Relaxed structures from a DFT study of the gas-phase protolysis WOCl4 + H2O2 → WO(OOH)Cl3 + HCl

They can include metastable forms and fragments. Learned potentials proposed many of the starting structures.

A free molecule (3 Cl, 1 H, 3 O and 1 W atoms, singlet), relaxed in ωB97X-D3(BJ):
8
pbc="F F F"
W 0.446 0.081 0.483
Cl -1.661 -0.535 1.273
Cl 2.231 0.193 -0.935
Cl 1.069 -2.061 0.979
O 0.959 1.057 1.731
O -0.519 1.242 -0.695
O -0.796 0.105 -1.532
H -1.728 -0.082 -1.304

The reactants' complex (4 Cl, 2 H, 3 O and 1 W atoms, singlet), relaxed in ωB97X-D3(BJ):
10
pbc="F F F"
W -0.35 -0.327 1.031
Cl 1.954 -0.436 0.665
Cl -2.557 0.101 0.685
Cl -0.033 1.931 1.408
Cl -0.531 -2.27 -0.138
O -0.387 -0.884 2.596
O -0.219 0.569 -1.248
H -0.03 1.523 -1.233
O 0.72 0.056 -2.18
H 1.432 -0.262 -1.587
